Relaxed structures from a DFT study of an adlayer of atomic Si on Cu(111)

They can include metastable forms and reference structures, such as a clean host or a free molecule. Learned potentials proposed many of the starting structures, and made any amorphous part.

A slab (Cu64Si13), relaxed in rev-vdW-DF2 with the first 32 atoms held:
77
Lattice="10.2041 0 0 -5.102 8.837 0 0 0 22.5" pbc="T T F"
Cu 1.276 0.736 6
Cu 3.826 0.736 6
Cu 6.378 0.736 6
Cu 8.929 0.736 6
Cu 0 2.946 6
Cu 2.551 2.946 6
Cu 5.102 2.946 6
Cu 7.653 2.946 6
Cu -1.276 5.155 6
Cu 1.275 5.155 6
Cu 3.826 5.155 6
Cu 6.378 5.155 6
Cu -2.551 7.364 6
Cu 0 7.364 6
Cu 2.551 7.364 6
Cu 5.102 7.364 6
Cu 0 0 8.083
Cu 2.551 0 8.083
Cu 5.102 0 8.083
Cu 7.653 0 8.083
Cu -1.276 2.209 8.083
Cu 1.275 2.209 8.083
Cu 3.826 2.209 8.083
Cu 6.378 2.209 8.083
Cu -2.551 4.418 8.083
Cu 0 4.418 8.083
Cu 2.551 4.418 8.083
Cu 5.102 4.418 8.083
Cu -3.827 6.628 8.083
Cu -1.276 6.628 8.083
Cu 1.276 6.628 8.083
Cu 3.826 6.628 8.083
Cu 2.519 1.477 10.149
Cu -1.315 3.678 10.149
Cu 3.798 3.703 10.124
Cu 6.361 3.708 10.145
Cu -2.579 5.918 10.136
Cu -0.041 5.907 10.146
Cu -1.29 8.111 10.144
Cu -0.038 1.477 10.187
Cu 5.079 1.48 10.161
Cu 7.633 1.485 10.203
Cu 1.251 3.705 10.151
Cu 2.514 5.923 10.159
Cu 5.077 5.914 10.163
Cu -3.871 8.139 10.165
Cu 1.272 8.112 10.175
Cu 3.79 8.127 10.215
Cu 3.786 0.761 12.237
Cu -0.059 2.963 12.217
Cu 2.524 2.971 12.2
Cu 5.064 2.985 12.181
Cu -1.359 5.17 12.2
Cu 1.187 5.164 12.241
Cu 3.762 5.17 12.2
Cu 6.337 5.21 12.245
Cu -2.589 7.425 12.197
Cu -0.038 7.371 12.235
Cu 6.33 0.742 12.277
Cu 1.219 0.812 12.316
Cu 7.569 2.948 12.295
Cu 5.054 7.388 12.289
Cu 2.531 7.355 12.361
Cu 8.884 0.752 12.451
Si 3.864 3.693 14.192
Si -0.371 4.304 14.256
Si -3.679 7.003 14.306
Si -0.079 1.886 14.429
Si 2.284 1.935 14.401
Si 6.15 3.05 14.386
Si -2.649 4.896 14.378
Si 3.281 6.006 14.441
Si 0.973 6.206 14.446
Si 0.343 8.451 14.37
Si -1.968 8.61 14.372
Si 7.352 1.013 14.515
Si 4.375 8.148 14.537

A slab (Cu64Si13), relaxed in rev-vdW-DF2 with the first 32 atoms held:
77
Lattice="10.2041 0 0 -5.102 8.837 0 0 0 22.5" pbc="T T F"
Cu 1.276 0.736 6
Cu 3.826 0.736 6
Cu 6.378 0.736 6
Cu 8.929 0.736 6
Cu 0 2.946 6
Cu 2.551 2.946 6
Cu 5.102 2.946 6
Cu 7.653 2.946 6
Cu -1.276 5.155 6
Cu 1.275 5.155 6
Cu 3.826 5.155 6
Cu 6.378 5.155 6
Cu -2.551 7.364 6
Cu 0 7.364 6
Cu 2.551 7.364 6
Cu 5.102 7.364 6
Cu 0 0 8.083
Cu 2.551 0 8.083
Cu 5.102 0 8.083
Cu 7.653 0 8.083
Cu -1.276 2.209 8.083
Cu 1.275 2.209 8.083
Cu 3.826 2.209 8.083
Cu 6.378 2.209 8.083
Cu -2.551 4.418 8.083
Cu 0 4.418 8.083
Cu 2.551 4.418 8.083
Cu 5.102 4.418 8.083
Cu -3.827 6.628 8.083
Cu -1.276 6.628 8.083
Cu 1.276 6.628 8.083
Cu 3.826 6.628 8.083
Cu 5.064 1.474 10.138
Cu 7.621 1.475 10.135
Cu -1.298 3.69 10.129
Cu 3.794 3.685 10.131
Cu 6.337 3.707 10.121
Cu 2.532 5.922 10.147
Cu 0.009 1.483 10.164
Cu 2.513 1.472 10.191
Cu 1.241 3.713 10.151
Cu -2.59 5.915 10.167
Cu -0.019 5.908 10.154
Cu 5.081 5.926 10.159
Cu -3.842 8.14 10.245
Cu -1.3 8.1 10.227
Cu 1.23 8.096 10.163
Cu 3.803 8.109 10.162
Cu 6.318 0.733 12.215
Cu 8.911 0.807 12.166
Cu 5.054 2.943 12.193
Cu -0.06 2.978 12.238
Cu 2.485 2.987 12.204
Cu 7.571 2.966 12.155
Cu -1.308 5.16 12.185
Cu 1.26 5.184 12.246
Cu 3.793 5.187 12.198
Cu 3.773 0.759 12.279
Cu 6.306 5.161 12.254
Cu 2.513 7.426 12.268
Cu 5.055 7.377 12.303
Cu -2.604 7.366 12.385
Cu -0.059 7.356 12.369
Cu 1.272 0.775 12.592
Si -1.614 3.777 14.217
Si 2.669 4.414 14.212
Si 3.81 8.445 14.224
Si 5.179 1.395 14.286
Si -0.355 1.767 14.331
Si 2.856 1.889 14.324
Si 6.291 3.442 14.283
Si 4.952 5.386 14.369
Si 0.795 6.127 14.44
Si -1.575 6.176 14.369
Si 1.499 8.333 14.395
Si -3.993 7.484 14.461
Si 1.336 0.766 15.713

A slab (Cu64Si14), relaxed in rev-vdW-DF2 with the first 32 atoms held:
78
Lattice="10.2041 0 0 -5.102 8.837 0 0 0 22.5" pbc="T T F"
Cu 1.276 0.736 6
Cu 3.826 0.736 6
Cu 6.378 0.736 6
Cu 8.929 0.736 6
Cu 0 2.946 6
Cu 2.551 2.946 6
Cu 5.102 2.946 6
Cu 7.653 2.946 6
Cu -1.276 5.155 6
Cu 1.275 5.155 6
Cu 3.826 5.155 6
Cu 6.378 5.155 6
Cu -2.551 7.364 6
Cu 0 7.364 6
Cu 2.551 7.364 6
Cu 5.102 7.364 6
Cu 0 0 8.083
Cu 2.551 0 8.083
Cu 5.102 0 8.083
Cu 7.653 0 8.083
Cu -1.276 2.209 8.083
Cu 1.275 2.209 8.083
Cu 3.826 2.209 8.083
Cu 6.378 2.209 8.083
Cu -2.551 4.418 8.083
Cu 0 4.418 8.083
Cu 2.551 4.418 8.083
Cu 5.102 4.418 8.083
Cu -3.827 6.628 8.083
Cu -1.276 6.628 8.083
Cu 1.276 6.628 8.083
Cu 3.826 6.628 8.083
Cu -0.029 1.497 10.138
Cu 5.081 1.494 10.13
Cu 7.638 1.498 10.127
Cu 6.35 3.688 10.143
Cu 2.525 5.889 10.134
Cu 5.072 5.892 10.13
Cu -3.838 8.113 10.144
Cu 1.231 8.105 10.123
Cu 3.804 8.123 10.11
Cu 2.514 1.515 10.171
Cu -1.296 3.732 10.206
Cu 1.274 3.687 10.238
Cu 3.787 3.665 10.216
Cu -2.545 5.906 10.206
Cu -0.032 5.88 10.218
Cu -1.307 8.12 10.159
Cu 2.511 7.398 12.137
Cu 8.884 0.748 12.193
Cu 1.224 0.758 12.222
Cu 3.776 0.796 12.177
Cu 6.347 0.754 12.168
Cu 7.611 2.957 12.23
Cu 3.781 5.184 12.244
Cu 6.36 5.178 12.179
Cu -0.043 7.405 12.248
Cu 5.05 7.387 12.166
Cu -0.052 2.954 12.251
Cu 5.082 2.956 12.303
Cu 1.232 5.183 12.303
Cu -2.614 7.402 12.297
Cu 2.483 2.969 12.729
Cu -1.309 5.157 12.714
Si 5.163 4.516 14.198
Si 3.784 7.192 14.234
Si -1.323 8.269 14.203
Si 1.707 8.382 14.237
Si 0.743 1.861 14.328
Si 6.596 1.973 14.28
Si -1.388 3.093 14.331
Si -4.201 8.218 14.273
Si 4.17 1.804 14.387
Si 2.618 5.034 14.386
Si -3.165 6.017 14.382
Si 0.403 6.313 14.384
Si 2.478 2.954 15.585
Si -1.319 5.141 15.584

A slab (Cu64Si14), relaxed in rev-vdW-DF2 with the first 32 atoms held:
78
Lattice="10.2041 0 0 -5.102 8.837 0 0 0 22.5" pbc="T T F"
Cu 1.276 0.736 6
Cu 3.826 0.736 6
Cu 6.378 0.736 6
Cu 8.929 0.736 6
Cu 0 2.946 6
Cu 2.551 2.946 6
Cu 5.102 2.946 6
Cu 7.653 2.946 6
Cu -1.276 5.155 6
Cu 1.275 5.155 6
Cu 3.826 5.155 6
Cu 6.378 5.155 6
Cu -2.551 7.364 6
Cu 0 7.364 6
Cu 2.551 7.364 6
Cu 5.102 7.364 6
Cu 0 0 8.083
Cu 2.551 0 8.083
Cu 5.102 0 8.083
Cu 7.653 0 8.083
Cu -1.276 2.209 8.083
Cu 1.275 2.209 8.083
Cu 3.826 2.209 8.083
Cu 6.378 2.209 8.083
Cu -2.551 4.418 8.083
Cu 0 4.418 8.083
Cu 2.551 4.418 8.083
Cu 5.102 4.418 8.083
Cu -3.827 6.628 8.083
Cu -1.276 6.628 8.083
Cu 1.276 6.628 8.083
Cu 3.826 6.628 8.083
Cu -0.034 1.493 10.109
Cu 2.539 1.47 10.127
Cu 5.099 1.482 10.147
Cu 1.254 3.703 10.13
Cu 3.817 3.7 10.124
Cu 2.52 5.914 10.12
Cu 7.622 1.507 10.203
Cu -1.319 3.706 10.187
Cu 6.376 3.701 10.193
Cu -2.579 5.893 10.214
Cu -0.041 5.921 10.189
Cu 5.102 5.911 10.163
Cu -3.839 8.11 10.163
Cu -1.304 8.106 10.185
Cu 1.231 8.126 10.172
Cu 3.816 8.111 10.169
Cu 1.248 0.782 12.17
Cu 3.798 0.756 12.215
Cu 8.894 0.772 12.224
Cu -0.038 2.981 12.165
Cu 2.539 2.987 12.189
Cu 5.076 2.967 12.185
Cu 1.239 5.178 12.207
Cu 3.776 5.201 12.168
Cu 2.511 7.405 12.179
Cu 6.366 0.763 12.331
Cu -2.613 7.378 12.28
Cu 5.084 7.392 12.319
Cu -1.318 5.176 12.37
Cu 6.317 5.15 12.351
Cu -0.061 7.394 12.391
Cu 7.625 2.968 12.556
Si 2.491 5.943 14.131
Si 3.785 2.319 14.188
Si 1.304 2.416 14.164
Si 0.116 0.422 14.256
Si 5.906 3.454 14.404
Si -0.84 3.583 14.366
Si 4.81 5.471 14.383
Si 0.146 5.626 14.422
Si 1.617 8.129 14.368
Si 4.534 0.142 14.472
Si 8.079 1.112 14.511
Si -1.708 7.02 14.49
Si -3.996 7.238 14.553
Si 7.676 2.933 15.941

A slab (Cu64Si14), relaxed in rev-vdW-DF2 with the first 32 atoms held:
78
Lattice="10.2041 0 0 -5.102 8.837 0 0 0 22.5" pbc="T T F"
Cu 1.276 0.736 6
Cu 3.826 0.736 6
Cu 6.378 0.736 6
Cu 8.929 0.736 6
Cu 0 2.946 6
Cu 2.551 2.946 6
Cu 5.102 2.946 6
Cu 7.653 2.946 6
Cu -1.276 5.155 6
Cu 1.275 5.155 6
Cu 3.826 5.155 6
Cu 6.378 5.155 6
Cu -2.551 7.364 6
Cu 0 7.364 6
Cu 2.551 7.364 6
Cu 5.102 7.364 6
Cu 0 0 8.083
Cu 2.551 0 8.083
Cu 5.102 0 8.083
Cu 7.653 0 8.083
Cu -1.276 2.209 8.083
Cu 1.275 2.209 8.083
Cu 3.826 2.209 8.083
Cu 6.378 2.209 8.083
Cu -2.551 4.418 8.083
Cu 0 4.418 8.083
Cu 2.551 4.418 8.083
Cu 5.102 4.418 8.083
Cu -3.827 6.628 8.083
Cu -1.276 6.628 8.083
Cu 1.276 6.628 8.083
Cu 3.826 6.628 8.083
Cu -0.029 1.5 10.139
Cu 5.093 1.481 10.128
Cu 7.64 1.494 10.138
Cu 6.353 3.695 10.133
Cu 2.527 5.913 10.146
Cu 5.087 5.907 10.14
Cu -3.843 8.123 10.147
Cu 1.256 8.103 10.135
Cu 3.808 8.12 10.143
Cu 2.55 1.512 10.19
Cu -1.289 3.735 10.198
Cu 1.28 3.682 10.22
Cu 3.779 3.69 10.164
Cu -2.542 5.903 10.215
Cu -0.03 5.885 10.185
Cu -1.307 8.126 10.153
Cu 1.243 0.79 12.193
Cu 6.361 0.755 12.193
Cu 8.889 0.751 12.235
Cu -0.057 2.988 12.248
Cu 5.039 2.958 12.172
Cu 7.612 2.97 12.216
Cu 1.247 5.184 12.246
Cu 3.792 5.173 12.207
Cu 6.355 5.163 12.211
Cu -0.051 7.385 12.196
Cu 2.523 7.388 12.238
Cu 5.052 7.383 12.215
Cu 3.8 0.743 12.266
Cu -2.609 7.425 12.264
Cu 2.499 2.975 12.638
Cu -1.304 5.202 12.646
Si 6.224 3.127 14.248
Si 0.243 8.676 14.245
Si 7.597 0.717 14.343
Si 4.163 1.94 14.336
Si 0.848 1.988 14.305
Si -1.412 2.978 14.323
Si 5.144 5.2 14.286
Si 2.612 5.259 14.309
Si 0.351 6.23 14.311
Si 3.802 7.581 14.348
Si -4.137 8.391 14.257
Si -2.958 6.292 14.361
Si 2.507 3.133 15.541
Si -1.305 5.091 15.566

A slab (Cu64Si14), relaxed in rev-vdW-DF2 with the first 32 atoms held:
78
Lattice="10.2041 0 0 -5.102 8.837 0 0 0 22.5" pbc="T T F"
Cu 1.276 0.736 6
Cu 3.826 0.736 6
Cu 6.378 0.736 6
Cu 8.929 0.736 6
Cu 0 2.946 6
Cu 2.551 2.946 6
Cu 5.102 2.946 6
Cu 7.653 2.946 6
Cu -1.276 5.155 6
Cu 1.275 5.155 6
Cu 3.826 5.155 6
Cu 6.378 5.155 6
Cu -2.551 7.364 6
Cu 0 7.364 6
Cu 2.551 7.364 6
Cu 5.102 7.364 6
Cu 0 0 8.083
Cu 2.551 0 8.083
Cu 5.102 0 8.083
Cu 7.653 0 8.083
Cu -1.276 2.209 8.083
Cu 1.275 2.209 8.083
Cu 3.826 2.209 8.083
Cu 6.378 2.209 8.083
Cu -2.551 4.418 8.083
Cu 0 4.418 8.083
Cu 2.551 4.418 8.083
Cu 5.102 4.418 8.083
Cu -3.827 6.628 8.083
Cu -1.276 6.628 8.083
Cu 1.276 6.628 8.083
Cu 3.826 6.628 8.083
Cu -0.026 1.485 10.143
Cu 7.629 1.494 10.141
Cu 3.804 3.709 10.129
Cu 6.347 3.695 10.137
Cu 2.512 5.911 10.133
Cu 5.088 5.913 10.142
Cu -3.848 8.101 10.146
Cu 3.801 8.11 10.143
Cu 2.551 1.496 10.196
Cu 5.057 1.466 10.166
Cu -1.289 3.734 10.201
Cu 1.248 3.679 10.158
Cu -2.547 5.898 10.212
Cu -0.052 5.92 10.186
Cu -1.309 8.145 10.221
Cu 1.249 8.111 10.154
Cu 8.865 0.749 12.217
Cu 1.255 0.758 12.187
Cu 6.327 0.764 12.222
Cu 5.038 2.944 12.175
Cu 7.606 2.998 12.209
Cu 1.213 5.171 12.187
Cu 3.794 5.205 12.191
Cu 6.331 5.177 12.229
Cu 2.504 7.392 12.234
Cu 5.05 7.397 12.243
Cu -0.03 2.938 12.258
Cu 2.497 2.995 12.26
Cu -2.596 7.357 12.267
Cu -0.036 7.401 12.272
Cu 3.77 0.752 12.622
Cu -1.298 5.171 12.652
Si 0.039 1.108 14.237
Si 2.486 4.781 14.212
Si 7.028 1.944 14.295
Si 3.693 2.693 14.335
Si 5.743 3.891 14.259
Si 0.41 6.089 14.315
Si 4.394 6.293 14.344
Si 3.306 8.368 14.341
Si -2.991 8.65 14.304
Si -1.164 3.192 14.359
Si -3.315 6.181 14.373
Si 0.789 8.542 14.367
Si 3.927 0.677 15.564
Si -1.392 5.212 15.601

A slab (Cu64Si15), relaxed in rev-vdW-DF2 with the first 32 atoms held:
79
Lattice="10.2041 0 0 -5.102 8.837 0 0 0 22.5" pbc="T T F"
Cu 1.276 0.736 6
Cu 3.826 0.736 6
Cu 6.378 0.736 6
Cu 8.929 0.736 6
Cu 0 2.946 6
Cu 2.551 2.946 6
Cu 5.102 2.946 6
Cu 7.653 2.946 6
Cu -1.276 5.155 6
Cu 1.275 5.155 6
Cu 3.826 5.155 6
Cu 6.378 5.155 6
Cu -2.551 7.364 6
Cu 0 7.364 6
Cu 2.551 7.364 6
Cu 5.102 7.364 6
Cu 0 0 8.083
Cu 2.551 0 8.083
Cu 5.102 0 8.083
Cu 7.653 0 8.083
Cu -1.276 2.209 8.083
Cu 1.275 2.209 8.083
Cu 3.826 2.209 8.083
Cu 6.378 2.209 8.083
Cu -2.551 4.418 8.083
Cu 0 4.418 8.083
Cu 2.551 4.418 8.083
Cu 5.102 4.418 8.083
Cu -3.827 6.628 8.083
Cu -1.276 6.628 8.083
Cu 1.276 6.628 8.083
Cu 3.826 6.628 8.083
Cu -0.056 1.493 10.12
Cu 2.565 1.48 10.121
Cu 1.251 3.696 10.115
Cu 3.827 3.666 10.121
Cu 2.505 5.93 10.12
Cu 5.104 5.902 10.106
Cu -3.835 8.094 10.106
Cu 5.106 1.47 10.207
Cu -1.321 3.713 10.21
Cu 6.361 3.67 10.182
Cu -2.551 5.891 10.163
Cu -0.05 5.915 10.21
Cu -1.274 8.12 10.182
Cu 3.791 8.121 10.164
Cu 7.615 1.491 10.259
Cu 1.24 8.124 10.259
Cu 1.236 0.754 12.072
Cu 3.791 5.18 12.072
Cu -0.035 2.966 12.188
Cu 2.498 2.976 12.185
Cu 1.241 5.175 12.188
Cu 6.339 5.175 12.188
Cu -2.588 7.387 12.188
Cu 5.086 7.373 12.192
Cu 8.894 0.744 12.306
Cu 3.793 0.77 12.287
Cu 5.055 2.958 12.287
Cu 2.527 7.39 12.306
Cu 7.627 2.982 12.449
Cu -0.044 7.369 12.449
Cu 6.346 0.755 12.555
Cu -1.313 5.176 12.593
Si 1.215 1.957 14.148
Si 2.74 4.597 14.148
Si 4.848 5.763 14.154
Si -3.842 8.385 14.154
Si 3.575 2.354 14.31
Si 4.002 8 14.317
Si -0.805 3.237 14.436
Si 6.966 4.653 14.441
Si 0.621 5.706 14.436
Si -1.822 7.106 14.44
Si 4.638 0.187 14.545
Si 5.983 2.518 14.545
Si 8.028 1.325 14.565
Si 1.592 7.85 14.565
Si -1.307 5.173 15.929

A slab (Cu64Si15), relaxed in rev-vdW-DF2 with the first 32 atoms held:
79
Lattice="10.2041 0 0 -5.102 8.837 0 0 0 22.5" pbc="T T F"
Cu 1.276 0.736 6
Cu 3.826 0.736 6
Cu 6.378 0.736 6
Cu 8.929 0.736 6
Cu 0 2.946 6
Cu 2.551 2.946 6
Cu 5.102 2.946 6
Cu 7.653 2.946 6
Cu -1.276 5.155 6
Cu 1.275 5.155 6
Cu 3.826 5.155 6
Cu 6.378 5.155 6
Cu -2.551 7.364 6
Cu 0 7.364 6
Cu 2.551 7.364 6
Cu 5.102 7.364 6
Cu 0 0 8.083
Cu 2.551 0 8.083
Cu 5.102 0 8.083
Cu 7.653 0 8.083
Cu -1.276 2.209 8.083
Cu 1.275 2.209 8.083
Cu 3.826 2.209 8.083
Cu 6.378 2.209 8.083
Cu -2.551 4.418 8.083
Cu 0 4.418 8.083
Cu 2.551 4.418 8.083
Cu 5.102 4.418 8.083
Cu -3.827 6.628 8.083
Cu -1.276 6.628 8.083
Cu 1.276 6.628 8.083
Cu 3.826 6.628 8.083
Cu 1.245 3.696 10.136
Cu -2.57 5.898 10.148
Cu -0.025 5.891 10.142
Cu -3.847 8.125 10.147
Cu -1.3 8.103 10.116
Cu 3.786 8.13 10.132
Cu -0.022 1.468 10.194
Cu 2.502 1.47 10.16
Cu 5.085 1.483 10.174
Cu 7.627 1.507 10.208
Cu -1.314 3.692 10.192
Cu 3.829 3.703 10.171
Cu 6.37 3.678 10.194
Cu 2.55 5.887 10.175
Cu 5.059 5.893 10.164
Cu 1.241 8.133 10.154
Cu 5.03 7.405 12.144
Cu 3.765 0.716 12.177
Cu -0.033 2.968 12.225
Cu 2.521 2.961 12.157
Cu 1.218 5.178 12.219
Cu 6.329 5.187 12.21
Cu -2.601 7.387 12.205
Cu -0.061 7.384 12.176
Cu 2.467 7.357 12.179
Cu 8.858 0.781 12.293
Cu 5.089 2.969 12.283
Cu -1.313 5.204 12.292
Cu 1.241 0.773 12.441
Cu 6.326 0.762 12.372
Cu 7.634 3.008 12.452
Cu 3.784 5.201 12.47
Si 1.305 3.603 14.17
Si 6.203 6.648 14.152
Si 4.656 1.319 14.315
Si 3.674 3.402 14.263
Si 2.559 8.412 14.32
Si 4.852 8.592 14.26
Si 6.301 4.161 14.444
Si 1.881 6.155 14.364
Si -0.456 6.588 14.404
Si -2.007 8.381 14.352
Si -0.896 2.415 14.468
Si 6.91 1.742 14.649
Si -1.623 4.624 14.665
Si 1.343 1.237 15.045
Si 4.189 5.463 15.182

A slab (Cu64Si15), relaxed in rev-vdW-DF2 with the first 32 atoms held:
79
Lattice="10.2041 0 0 -5.102 8.837 0 0 0 22.5" pbc="T T F"
Cu 1.276 0.736 6
Cu 3.826 0.736 6
Cu 6.378 0.736 6
Cu 8.929 0.736 6
Cu 0 2.946 6
Cu 2.551 2.946 6
Cu 5.102 2.946 6
Cu 7.653 2.946 6
Cu -1.276 5.155 6
Cu 1.275 5.155 6
Cu 3.826 5.155 6
Cu 6.378 5.155 6
Cu -2.551 7.364 6
Cu 0 7.364 6
Cu 2.551 7.364 6
Cu 5.102 7.364 6
Cu 0 0 8.083
Cu 2.551 0 8.083
Cu 5.102 0 8.083
Cu 7.653 0 8.083
Cu -1.276 2.209 8.083
Cu 1.275 2.209 8.083
Cu 3.826 2.209 8.083
Cu 6.378 2.209 8.083
Cu -2.551 4.418 8.083
Cu 0 4.418 8.083
Cu 2.551 4.418 8.083
Cu 5.102 4.418 8.083
Cu -3.827 6.628 8.083
Cu -1.276 6.628 8.083
Cu 1.276 6.628 8.083
Cu 3.826 6.628 8.083
Cu 7.634 1.488 10.121
Cu -1.296 3.677 10.136
Cu 1.253 3.692 10.143
Cu -2.568 5.93 10.15
Cu -0.018 5.895 10.106
Cu 5.1 5.919 10.143
Cu -0.012 1.479 10.181
Cu 2.515 1.478 10.187
Cu 5.047 1.506 10.158
Cu 3.823 3.701 10.186
Cu 6.332 3.679 10.167
Cu 2.528 5.923 10.155
Cu -3.843 8.132 10.223
Cu -1.307 8.118 10.169
Cu 1.281 8.099 10.165
Cu 3.8 8.082 10.192
Cu 6.295 0.765 12.134
Cu 8.859 0.758 12.173
Cu 2.515 2.984 12.213
Cu 7.622 2.952 12.215
Cu 6.372 5.15 12.176
Cu -1.308 5.17 12.155
Cu 1.242 5.168 12.196
Cu 3.802 5.234 12.18
Cu -0.041 7.345 12.164
Cu 3.759 0.75 12.271
Cu -0.049 2.986 12.276
Cu 5.063 7.407 12.316
Cu 1.213 0.794 12.437
Cu -2.595 7.38 12.397
Cu 5.052 3.019 12.494
Cu 2.451 7.415 12.585
Si 7.526 1.193 14.168
Si 2.765 4.396 14.197
Si 5.155 1.176 14.264
Si 7.052 3.907 14.35
Si -0.8 4.368 14.346
Si 0.753 6.185 14.321
Si 6.292 6.167 14.328
Si -0.874 7.911 14.329
Si 9.74 0.158 14.366
Si 2.615 1.859 14.383
Si 3.992 6.446 14.364
Si 0.331 2.358 14.633
Si -3.121 8.307 14.717
Si 4.794 3.28 15.143
Si 2.35 7.802 15.345

A slab (Cu64Si16), relaxed in rev-vdW-DF2 with the first 32 atoms held:
80
Lattice="10.2041 0 0 -5.102 8.837 0 0 0 22.5" pbc="T T F"
Cu 1.276 0.736 6
Cu 3.826 0.736 6
Cu 6.378 0.736 6
Cu 8.929 0.736 6
Cu 0 2.946 6
Cu 2.551 2.946 6
Cu 5.102 2.946 6
Cu 7.653 2.946 6
Cu -1.276 5.155 6
Cu 1.275 5.155 6
Cu 3.826 5.155 6
Cu 6.378 5.155 6
Cu -2.551 7.364 6
Cu 0 7.364 6
Cu 2.551 7.364 6
Cu 5.102 7.364 6
Cu 0 0 8.083
Cu 2.551 0 8.083
Cu 5.102 0 8.083
Cu 7.653 0 8.083
Cu -1.276 2.209 8.083
Cu 1.275 2.209 8.083
Cu 3.826 2.209 8.083
Cu 6.378 2.209 8.083
Cu -2.551 4.418 8.083
Cu 0 4.418 8.083
Cu 2.551 4.418 8.083
Cu 5.102 4.418 8.083
Cu -3.827 6.628 8.083
Cu -1.276 6.628 8.083
Cu 1.276 6.628 8.083
Cu 3.826 6.628 8.083
Cu 2.527 1.49 10.149
Cu 1.252 3.699 10.149
Cu -0.024 5.909 10.149
Cu -1.299 8.118 10.149
Cu -0.025 1.484 10.154
Cu 5.094 1.496 10.186
Cu 7.615 1.481 10.155
Cu -1.301 3.693 10.154
Cu 3.819 3.705 10.186
Cu 6.339 3.69 10.155
Cu -2.576 5.902 10.154
Cu 2.543 5.914 10.186
Cu 5.064 5.9 10.155
Cu -3.852 8.111 10.154
Cu 1.268 8.123 10.186
Cu 3.788 8.109 10.155
Cu 8.858 0.745 12.198
Cu 1.228 0.756 12.236
Cu 3.793 0.771 12.213
Cu -0.048 2.965 12.236
Cu 2.518 2.98 12.213
Cu 7.583 2.954 12.198
Cu -1.323 5.174 12.236
Cu 1.243 5.189 12.213
Cu 6.307 5.163 12.198
Cu -2.599 7.384 12.236
Cu -0.033 7.398 12.213
Cu 5.032 7.373 12.198
Cu 6.33 0.761 12.375
Cu 5.055 2.97 12.375
Cu 3.779 5.179 12.375
Cu 2.504 7.389 12.375
Si 8.046 1.753 14.239
Si 6.771 3.962 14.239
Si 5.495 6.171 14.239
Si 4.22 8.38 14.239
Si 3.379 2.003 14.253
Si 2.104 4.212 14.253
Si 0.828 6.421 14.253
Si -0.447 8.631 14.253
Si 1.246 0.781 14.632
Si -0.029 2.99 14.632
Si -1.305 5.199 14.632
Si -2.58 7.409 14.632
Si 6.354 0.775 15.609
Si 5.079 2.984 15.609
Si 3.803 5.193 15.609
Si 2.528 7.403 15.608

A slab (Cu64Si16), relaxed in rev-vdW-DF2 with the first 32 atoms held:
80
Lattice="10.2041 0 0 -5.102 8.837 0 0 0 22.5" pbc="T T F"
Cu 1.276 0.736 6
Cu 3.826 0.736 6
Cu 6.378 0.736 6
Cu 8.929 0.736 6
Cu 0 2.946 6
Cu 2.551 2.946 6
Cu 5.102 2.946 6
Cu 7.653 2.946 6
Cu -1.276 5.155 6
Cu 1.275 5.155 6
Cu 3.826 5.155 6
Cu 6.378 5.155 6
Cu -2.551 7.364 6
Cu 0 7.364 6
Cu 2.551 7.364 6
Cu 5.102 7.364 6
Cu 0 0 8.083
Cu 2.551 0 8.083
Cu 5.102 0 8.083
Cu 7.653 0 8.083
Cu -1.276 2.209 8.083
Cu 1.275 2.209 8.083
Cu 3.826 2.209 8.083
Cu 6.378 2.209 8.083
Cu -2.551 4.418 8.083
Cu 0 4.418 8.083
Cu 2.551 4.418 8.083
Cu 5.102 4.418 8.083
Cu -3.827 6.628 8.083
Cu -1.276 6.628 8.083
Cu 1.276 6.628 8.083
Cu 3.826 6.628 8.083
Cu -0.01 1.484 10.166
Cu 2.54 1.486 10.165
Cu 5.092 1.485 10.165
Cu 7.642 1.486 10.165
Cu -1.296 3.695 10.164
Cu 1.255 3.696 10.163
Cu 3.806 3.695 10.163
Cu 6.357 3.696 10.163
Cu -2.561 5.903 10.165
Cu -0.011 5.904 10.165
Cu 2.541 5.903 10.166
Cu 5.091 5.905 10.165
Cu -3.847 8.113 10.164
Cu -1.297 8.114 10.163
Cu 1.255 8.114 10.164
Cu 3.806 8.114 10.164
Cu 1.251 0.769 12.268
Cu 3.801 0.773 12.266
Cu 6.353 0.769 12.268
Cu 8.902 0.774 12.268
Cu -0.058 2.971 12.261
Cu 2.491 2.976 12.26
Cu 5.044 2.97 12.261
Cu 7.593 2.975 12.26
Cu -1.301 5.188 12.269
Cu 1.249 5.192 12.269
Cu 3.801 5.188 12.268
Cu 6.351 5.192 12.267
Cu -2.609 7.388 12.262
Cu -0.059 7.394 12.261
Cu 2.493 7.389 12.262
Cu 5.042 7.395 12.261
Si 6.163 3.761 14.349
Si -1.489 8.181 14.348
Si 3.612 8.178 14.348
Si 0.154 1.523 14.409
Si 5.257 1.523 14.409
Si 2.678 1.559 14.4
Si 7.782 1.558 14.406
Si -1.466 3.725 14.354
Si 3.637 3.724 14.356
Si 1.06 3.76 14.352
Si -2.396 5.942 14.415
Si 2.705 5.941 14.414
Si 0.128 5.977 14.405
Si 5.23 5.977 14.401
Si -4.016 8.143 14.358
Si 1.086 8.143 14.356
